Relaxed structures: Pmmm KAuO2(011) on P42/mnm TiO2(110)

3 cells of KAuO2(011) on 3 of TiO2(110), with [11-1] along [1-11]; the film is strained by −2.4% and −4.3% in the plane and +3.5% along its normal. The learned potential PET-MAD placed the film on the substrate, for up to three pairs of terminations. DFT then relaxed up to 6 Å on each side of the interface, with the rest of the substrate held and the rest of the film rigid, and the same atoms of each slab alone.

The interface (24 Au, 24 K, 120 O and 36 Ti atoms), relaxed in r2SCAN+rVV10:
204
Lattice="2.9574 6.4877 0 -5.9148 6.4877 0 0 0 57.6" pbc="T T F"
O -5.905 6.484 7.067
O -2.947 6.484 7.067
O 0.01 6.484 7.067
Ti -4.418 6.491 8.129
Ti -1.461 6.491 8.129
Ti 1.497 6.491 8.129
O -1.474 2.026 8.195
O -1.473 4.46 8.201
O 1.485 4.46 8.201
O -4.431 8.514 8.195
O -1.474 8.514 8.195
O -1.473 10.948 8.201
Ti -2.954 3.245 8.523
Ti 0.004 3.245 8.523
Ti -2.954 9.732 8.523
O 0 0.003 9.606
O -2.957 6.491 9.606
O 0 6.491 9.606
O 0 3.242 10.32
O -2.957 9.73 10.32
O 0 9.73 10.32
Ti -5.903 6.487 11.458
Ti -2.946 6.487 11.458
Ti 0.012 6.487 11.458
O -4.437 5.187 11.567
O -1.48 5.187 11.567
O 1.478 5.187 11.567
O -4.437 7.786 11.567
O -1.479 7.786 11.567
O 1.478 7.786 11.567
Ti -1.479 3.243 11.678
Ti 1.478 3.243 11.678
Ti -1.479 9.731 11.678
O -2.957 3.244 12.854
O 0 3.244 12.854
O -2.957 9.732 12.854
O 0 0 13.558
O -2.957 6.488 13.558
O 0 6.488 13.558
O -1.479 1.974 14.828
Ti -2.957 3.244 14.828
Ti 0 3.244 14.828
O -1.479 4.514 14.828
O 1.479 4.514 14.828
Ti -4.436 6.488 14.828
Ti -1.479 6.488 14.828
Ti 1.479 6.488 14.828
O -4.436 8.462 14.828
O -1.479 8.462 14.828
Ti -2.957 9.732 14.828
O -1.479 11.001 14.828
O 0 0 16.098
O -2.957 6.488 16.098
O 0 6.488 16.098
O -2.957 3.244 16.802
O 0 3.244 16.802
O -2.957 9.732 16.802
Ti 0 0 18.072
Ti -1.479 3.244 18.072
Ti 1.479 3.244 18.072
O -4.436 5.218 18.072
O -1.479 5.218 18.072
O 1.479 5.218 18.072
Ti -2.957 6.488 18.072
Ti 0 6.488 18.072
O -4.436 7.758 18.072
O -1.479 7.758 18.072
O 1.479 7.758 18.072
Ti -1.479 9.732 18.072
O -2.957 3.244 19.342
O 0 3.244 19.342
O -2.957 9.732 19.342
O 0 0 20.046
O -2.957 6.488 20.046
O 0 6.488 20.046
Ti -1.478 6.491 21.134
O -1.486 1.956 21.329
O -1.478 4.53 21.308
O 1.476 4.529 21.316
Ti -4.512 6.473 21.334
Ti 1.555 6.516 21.338
O -4.426 8.447 21.331
O -1.481 8.44 21.327
O -1.475 11.018 21.311
Ti -2.955 3.251 21.374
Ti 0.016 3.274 21.377
Ti -2.96 9.715 21.389
O 0.002 0.003 22.6
O -2.944 6.46 22.584
O -0.013 6.471 22.593
O -2.97 3.264 23.271
O 0.006 3.279 23.272
O -2.952 9.755 23.291
Ti -2.976 6.45 24.348
Ti 0.02 6.491 24.358
Ti -1.483 3.244 24.655
Ti 1.491 3.293 24.685
O -4.381 7.724 24.697
O 1.459 7.731 24.684
Ti -1.488 9.707 24.709
O -4.451 5.277 24.779
O -1.469 5.273 24.782
O 1.477 5.29 24.791
O -1.488 7.684 24.765
Ti 0.024 0.077 24.967
O 0.009 3.234 25.783
O -2.974 9.678 25.843
O 0.002 9.729 25.753
O 0.061 0.298 26.889
K -1.118 5.038 27.602
O -3.616 4.949 27.955
Au 1.297 7.218 27.974
K -2.885 7.401 27.985
Au -2.629 11.557 28.004
O -1.604 2.691 28.052
O 1.31 5.244 28.199
K 0.882 2.771 28.258
Au -0.525 9.525 28.52
O -0.386 7.544 28.955
O -2.445 9.868 29.015
O -4.128 7.711 30.366
O -2.073 5.612 30.539
O -0.069 3.474 30.631
K 0.506 5.96 31.091
Au -3.932 5.899 31.201
Au 0.024 1.59 31.256
Au -1.908 3.789 31.331
K -1.498 8.079 31.354
K -3.47 10.22 31.388
O -2.828 12.685 31.908
O -1.753 1.941 32.097
O -0.792 10.593 32.055
O 1.124 4.517 33.581
O -0.847 6.68 33.581
O -2.819 8.842 33.581
Au -0.68 4.852 34.373
Au -2.651 7.015 34.373
K 1.785 7.015 34.371
Au -4.623 9.178 34.373
K -0.187 9.178 34.371
K -2.159 11.34 34.371
O -0.514 3.023 35.162
O -2.486 5.185 35.162
O -4.457 7.348 35.162
O 2.449 5.679 36.696
O 0.477 7.842 36.696
O -1.494 10.005 36.696
K 0.152 1.69 37.485
K -1.82 3.852 37.485
K -3.791 6.015 37.485
Au 0.645 6.015 37.487
Au -1.327 8.177 37.487
Au -3.299 10.34 37.487
O 0.81 4.185 38.276
O -1.161 6.347 38.276
O -3.133 8.51 38.276
O -1.156 2.517 39.81
O -3.127 4.679 39.81
O -5.099 6.842 39.81
K -0.495 5.014 40.599
K -2.467 7.177 40.599
Au 1.969 7.177 40.601
K -4.439 9.34 40.599
Au -0.002 9.339 40.601
Au -1.974 11.502 40.601
O 2.135 5.347 41.391
O 0.163 7.51 41.391
O -1.808 9.672 41.391
O 0.169 3.679 42.924
O -1.803 5.841 42.924
O -3.774 8.004 42.924
Au 0.336 1.851 43.715
Au -1.635 4.014 43.715
Au -3.607 6.176 43.715
K 0.829 6.177 43.713
K -1.142 8.339 43.713
K -3.114 10.502 43.713
O -1.47 2.184 44.505
O -3.441 4.347 44.505
O -5.413 6.509 44.505
O 1.462 4.787 46.008
O -0.51 6.949 46.008
O -2.482 9.112 46.008
Au -0.356 5.112 46.766
Au -2.327 7.275 46.766
K 2.109 7.269 46.823
Au -4.299 9.437 46.766
K 0.138 9.432 46.823
K -1.834 11.594 46.823
O -0.195 3.28 47.541
O -2.167 5.442 47.541
O -4.139 7.605 47.541
O 0.858 8.135 49.263
O -1.114 10.298 49.263
O -3.086 12.46 49.263
K 0.525 1.96 49.835
K -1.447 4.122 49.835
K -3.419 6.285 49.835
Au 0.959 6.251 49.933
Au -1.013 8.414 49.933
Au -2.984 10.576 49.933
O 1.069 4.374 50.576
O -0.902 6.537 50.576
O -2.874 8.7 50.576

The strained slab of Pmmm KAuO2(011) alone (24 Au, 24 K and 48 O atoms), relaxed in r2SCAN+rVV10:
96
Lattice="2.9574 6.4877 0 -5.9148 6.4877 0 0 0 38.4" pbc="T T F"
O -1.392 2.34 7.693
O -3.364 4.502 7.693
O -5.335 6.665 7.694
Au 1.686 6.962 8.349
Au -0.285 9.124 8.349
Au -2.257 11.287 8.349
K 1.14 2.601 8.388
K -0.831 4.764 8.388
K -2.803 6.926 8.388
O 1.786 5.077 9.018
O -0.186 7.239 9.018
O -2.158 9.402 9.018
O -0.139 3.423 10.688
O -2.111 5.586 10.688
O -4.082 7.748 10.688
K 0.518 5.923 11.413
K -1.454 8.085 11.413
K -3.425 10.248 11.413
Au 0.022 1.592 11.463
Au -1.95 3.755 11.463
Au -3.921 5.917 11.463
O 1.167 8.411 12.237
O -0.805 10.573 12.237
O -2.776 12.736 12.237
O 1.137 4.518 13.743
O -0.835 6.68 13.743
O -2.807 8.843 13.743
Au -0.668 4.853 14.534
Au -2.639 7.015 14.534
K 1.797 7.016 14.532
Au -4.611 9.178 14.534
K -0.175 9.178 14.532
K -2.146 11.341 14.532
O -0.502 3.023 15.324
O -2.474 5.186 15.324
O -4.445 7.348 15.324
O 2.461 5.68 16.857
O 0.489 7.843 16.857
O -1.482 10.005 16.857
K 0.164 1.69 17.646
K -1.808 3.853 17.646
K -3.779 6.015 17.646
Au 0.657 6.015 17.648
Au -1.315 8.178 17.648
Au -3.286 10.34 17.648
O 0.823 4.185 18.438
O -1.149 6.348 18.438
O -3.121 8.51 18.438
O -1.144 2.517 19.971
O -3.115 4.68 19.971
O -5.087 6.842 19.971
K -0.483 5.015 20.761
K -2.455 7.177 20.761
Au 1.981 7.177 20.762
K -4.426 9.34 20.761
Au 0.01 9.34 20.762
Au -1.962 11.502 20.762
O 2.147 5.348 21.552
O 0.175 7.51 21.552
O -1.796 9.673 21.552
O 0.181 3.679 23.085
O -1.791 5.842 23.085
O -3.762 8.004 23.085
Au 0.348 1.852 23.876
Au -1.623 4.014 23.876
Au -3.595 6.177 23.876
K 0.841 6.177 23.875
K -1.13 8.34 23.875
K -3.102 10.502 23.875
O -1.458 2.185 24.666
O -3.429 4.347 24.666
O -5.401 6.51 24.666
O 1.474 4.787 26.169
O -0.498 6.95 26.169
O -2.469 9.113 26.169
Au -0.344 5.113 26.928
Au -2.315 7.275 26.928
Au -4.287 9.438 26.928
K 2.121 7.269 26.985
K 0.15 9.432 26.985
K -1.822 11.595 26.985
O -0.183 3.28 27.703
O -2.155 5.443 27.703
O -4.127 7.605 27.703
O 0.87 8.136 29.424
O -1.102 10.298 29.424
O -3.074 12.461 29.424
K 0.537 1.96 29.996
K -1.435 4.123 29.996
K -3.407 6.285 29.996
Au 0.971 6.251 30.094
Au -1.001 8.414 30.094
Au -2.972 10.576 30.094
O 1.081 4.375 30.737
O -0.89 6.537 30.737
O -2.862 8.7 30.737
